Relaxed structures: P4/mmm NbIr(110) on Fd-3m LaRh2(111)

5 cells of NbIr(110) on 3 of LaRh2(111), with [1-11] along [10-1]; the film is strained by +1.5% and −4.3% in the plane and +2.4% along its normal. The learned potential PET-MAD placed the film on the substrate, for up to three pairs of terminations. DFT then relaxed up to 6 Å on each side of the interface, with the rest of the substrate held and the rest of the film rigid, and the same atoms of each slab alone.

The interface (30 Ir, 18 La, 30 Nb and 36 Rh atoms), relaxed in r2SCAN+rVV10:
114
Lattice="5.3938 0 0 -2.6969 14.0135 0 0 0 38.4" pbc="T T F"
La 0.008 3.122 6.747
La 2.705 7.793 6.747
La 0.009 12.464 6.747
Rh 1.336 0.762 8.192
Rh 4.074 0.768 8.199
Rh 2.703 3.136 8.197
Rh 1.377 5.439 8.199
Rh 4.033 5.433 8.192
Rh 0.006 7.807 8.197
Rh -1.32 10.11 8.199
Rh 1.336 10.104 8.192
Rh 2.703 12.479 8.197
La -0.001 3.112 9.943
La 2.696 7.784 9.943
La -0.001 12.455 9.943
Rh 2.698 1.554 10.319
Rh 0.001 6.225 10.319
Rh 2.698 10.896 10.319
La 5.391 -0.001 10.941
La 2.694 4.67 10.941
La -0.002 9.341 10.941
Rh 2.697 0 12.579
Rh 1.349 2.336 12.579
Rh 4.045 2.336 12.579
Rh 0 4.671 12.579
Rh -1.348 7.007 12.579
Rh 1.349 7.007 12.579
Rh 2.697 9.342 12.579
Rh -1.348 11.678 12.579
Rh 1.349 11.678 12.579
La 2.695 14.006 14.233
La 2.708 4.697 14.263
La -0.01 9.326 14.271
Rh 0.027 3.136 14.759
Rh 2.707 7.783 14.824
Rh -0.025 12.449 14.753
La 2.707 1.567 15.321
La 2.667 10.869 15.327
La 0.029 6.247 15.354
Rh -0.046 1.57 16.923
Rh 4.111 3.906 16.916
Rh 0.01 10.89 16.948
Rh -1.407 13.216 16.904
Rh 1.299 13.205 16.904
Rh 1.385 3.846 16.993
Rh 2.746 6.197 17.026
Rh -1.338 8.547 17.024
Rh 1.365 8.551 17.082
La 2.475 1.412 18.584
La 0.071 6.238 18.595
La 2.89 10.944 18.565
Rh 5.123 0.092 19.096
Rh 2.828 4.343 19.198
Rh 0.004 9.469 19.292
Nb 4.659 2.988 20.813
Nb 3.781 8.267 20.973
Nb 1.007 11.509 20.995
Nb -1.694 13.648 21.126
Nb 1.75 5.383 21.157
Ir 1.203 8.098 21.242
Ir 3.684 0.161 21.342
Ir 1.833 2.529 21.308
Ir -1.038 5.654 21.285
Ir -1.602 10.974 21.322
Nb -0.135 1.323 23.246
Ir 0.122 4.012 23.208
Nb 2.845 4.07 23.222
Ir -0.359 9.42 23.235
Nb 2.265 9.768 23.213
Ir 2.85 7.021 23.279
Nb -0.127 12.352 23.268
Ir 2.525 12.509 23.263
Nb 0.185 6.76 23.371
Ir 2.504 1.151 23.456
Nb 3.962 2.677 25.319
Ir 4.088 5.475 25.329
Ir 1.271 8.248 25.349
Ir -1.521 11.026 25.308
Nb -1.457 13.791 25.335
Ir 1.266 2.641 25.381
Nb 1.42 5.374 25.399
Nb -1.453 8.292 25.412
Nb 1.171 11.071 25.387
Ir 1.269 13.87 25.378
Nb -0.079 1.241 27.428
Ir 2.617 1.238 27.424
Ir -0.079 4.041 27.424
Nb 2.618 4.044 27.428
Nb -0.078 6.847 27.428
Ir 2.618 6.844 27.424
Ir -0.079 9.647 27.424
Nb 2.618 9.649 27.428
Ir 2.618 12.449 27.424
Nb -0.079 12.452 27.428
Ir 1.27 2.638 29.499
Nb 3.971 2.644 29.491
Nb 1.274 5.447 29.491
Ir 3.967 5.44 29.499
Nb -1.423 8.25 29.491
Ir 1.27 8.243 29.499
Ir -1.427 11.046 29.499
Nb 1.274 11.053 29.491
Ir 1.27 13.848 29.499
Nb -1.423 13.855 29.491
Ir 2.623 1.24 31.483
Ir -0.074 4.042 31.483
Ir 2.623 6.845 31.483
Ir -0.074 9.648 31.483
Ir 2.623 12.45 31.483
Nb -0.068 1.241 31.602
Nb 2.629 4.043 31.602
Nb -0.068 6.846 31.602
Nb 2.629 9.649 31.602
Nb -0.068 12.452 31.602

The strained slab of P4/mmm NbIr(110) alone (30 Ir and 30 Nb atoms), relaxed in r2SCAN+rVV10:
60
Lattice="5.3938 0 0 -2.6969 14.0135 0 0 0 24" pbc="T T F"
Nb 4.488 2.934 6.705
Nb 3.779 8.259 6.741
Nb 1.731 5.315 6.789
Nb 1.181 11.51 6.764
Nb -1.664 13.7 6.852
Ir 1.709 2.435 7.048
Ir 4.286 5.603 6.973
Ir 1.075 7.889 7.012
Ir -1.598 10.982 6.99
Ir 3.762 0.107 7.069
Ir 0.081 3.975 8.934
Nb 2.776 4.09 8.916
Ir -0.355 9.415 8.929
Nb 2.25 9.744 8.884
Nb -0.057 1.256 8.967
Ir 2.859 7.011 8.96
Nb -0.172 12.331 8.978
Ir 2.514 12.48 8.956
Nb 0.156 6.674 9.08
Ir 2.595 1.153 9.17
Nb 3.98 2.659 10.997
Ir 4.066 5.437 11.038
Ir 1.254 8.203 11.035
Ir -1.523 11.001 11.002
Nb -1.436 13.773 11.043
Ir 1.282 2.607 11.075
Nb 1.41 5.35 11.113
Nb -1.468 8.282 11.093
Nb 1.178 11.036 11.064
Ir 1.285 13.83 11.08
Nb -0.076 1.211 13.124
Ir 2.62 1.208 13.119
Ir -0.077 4.011 13.119
Nb 2.621 4.014 13.124
Nb -0.076 6.816 13.124
Ir 2.62 6.813 13.119
Ir -0.077 9.616 13.119
Nb 2.621 9.619 13.124
Nb -0.076 12.422 13.124
Ir 2.62 12.419 13.119
Ir 1.272 2.607 15.195
Nb 3.973 2.614 15.187
Nb 1.276 5.417 15.187
Ir 3.969 5.41 15.195
Nb -1.42 8.219 15.187
Ir 1.272 8.212 15.195
Ir -1.425 11.015 15.195
Nb 1.276 11.022 15.187
Nb -1.42 13.825 15.187
Ir 1.272 13.818 15.195
Ir 2.626 1.209 17.179
Ir -0.071 4.012 17.179
Ir 2.626 6.815 17.179
Ir -0.071 9.617 17.179
Ir 2.626 12.42 17.179
Nb -0.066 1.21 17.298
Nb 2.631 4.013 17.298
Nb -0.066 6.816 17.298
Nb 2.631 9.618 17.298
Nb -0.066 12.421 17.298

The interface (30 Ir, 18 La, 30 Nb and 36 Rh atoms), relaxed in r2SCAN+rVV10:
114
Lattice="5.3938 0 0 -2.6969 14.0135 0 0 0 38.4" pbc="T T F"
Rh 0.007 0.001 6.861
Rh 2.704 4.672 6.861
Rh 0.007 9.343 6.861
La 0 3.104 7.088
La 2.697 7.775 7.088
La 0 12.447 7.088
Rh 1.365 0.775 8.899
Rh 4.032 0.78 8.895
Rh 2.696 3.092 8.891
Rh 4.062 5.446 8.899
Rh 1.335 5.451 8.895
Rh -0.001 7.764 8.891
Rh -1.362 10.123 8.895
Rh 1.365 10.117 8.899
Rh 2.696 12.435 8.891
La -0.002 3.107 10.491
La 2.695 7.778 10.491
La -0.002 12.449 10.491
Rh 2.698 1.551 11.101
Rh 0.001 6.222 11.101
Rh 2.698 10.893 11.101
La 2.695 4.665 11.629
La -0.002 9.336 11.629
La 2.695 14.007 11.629
Rh 2.697 0 13.303
Rh 1.349 2.336 13.303
Rh 4.045 2.336 13.303
Rh 0 4.671 13.303
Rh -1.348 7.007 13.303
Rh 1.349 7.007 13.303
Rh 2.697 9.342 13.303
Rh -1.348 11.678 13.303
Rh 1.349 11.678 13.303
La 0.029 9.46 14.83
La -2.672 13.92 14.84
La 2.727 4.681 15.005
Rh 0.019 12.321 15.528
Rh 0.042 3.135 15.57
Rh 2.684 7.714 15.565
La 0.031 6.238 15.689
La 2.747 1.577 15.869
La 2.642 10.826 16.386
Rh -0.914 8.708 17.285
Rh -1.403 13.282 17.474
Rh 1.366 13.323 17.566
Rh 0.052 1.589 17.766
Rh 1.55 3.854 17.839
Rh 4.18 3.931 17.948
Rh 2.969 6.551 18.235
Rh -0.027 11.16 18.221
La 0.327 6.265 18.658
Rh 1.606 9.131 18.853
La 2.698 1.312 18.976
Nb -1.254 9.121 19.633
La 2.875 12.009 19.854
Nb 0.073 3.06 20.056
Nb 2.863 4.73 20.425
Ir 0.196 0.617 21.006
Ir 3.927 7.06 21.011
Nb 1.417 8 21.086
Ir 0.333 10.574 21.123
Ir 3.358 2.251 21.443
Ir 0.478 5.217 21.385
Nb 0.328 13.383 21.444
Nb -1.247 9.201 22.843
Nb 1.637 0.864 23.175
Ir 1.898 3.686 23.221
Nb 4.622 3.729 23.166
Nb 2.178 6.344 23.22
Nb 1.989 11.984 23.229
Ir 1.605 9.217 23.288
Ir -0.835 11.938 23.254
Ir 4.381 0.756 23.405
Ir -0.568 6.645 23.426
Nb 0.55 2.236 25.312
Ir 3.216 2.282 25.335
Nb 3.24 5.068 25.333
Ir 3.192 7.899 25.332
Nb 3.175 10.633 25.326
Ir 0.483 10.698 25.342
Nb 0.461 13.442 25.334
Ir -2.196 13.455 25.339
Ir 0.551 5.058 25.36
Nb 0.519 7.947 25.366
Nb 1.853 0.867 27.411
Ir 4.549 0.865 27.406
Ir 1.852 3.667 27.406
Nb 4.55 3.67 27.411
Ir -0.845 6.47 27.406
Nb 1.853 6.473 27.411
Nb -0.844 9.275 27.411
Ir 1.852 9.273 27.406
Ir -0.845 12.075 27.406
Nb 1.853 12.078 27.411
Nb 0.508 2.27 29.474
Ir 3.201 2.264 29.482
Ir 0.504 5.066 29.482
Nb 3.205 5.073 29.474
Nb 0.508 7.876 29.474
Ir 3.201 7.869 29.482
Ir 0.504 10.672 29.482
Nb 3.205 10.679 29.474
Ir -2.193 13.475 29.482
Nb 0.508 13.481 29.474
Ir 4.554 0.866 31.466
Ir 1.857 3.668 31.466
Ir -0.84 6.471 31.466
Ir 1.857 9.274 31.466
Ir -0.839 12.076 31.466
Nb 1.863 0.867 31.584
Nb 4.56 3.67 31.584
Nb 1.863 6.472 31.584
Nb -0.834 9.275 31.584
Nb 1.863 12.078 31.584
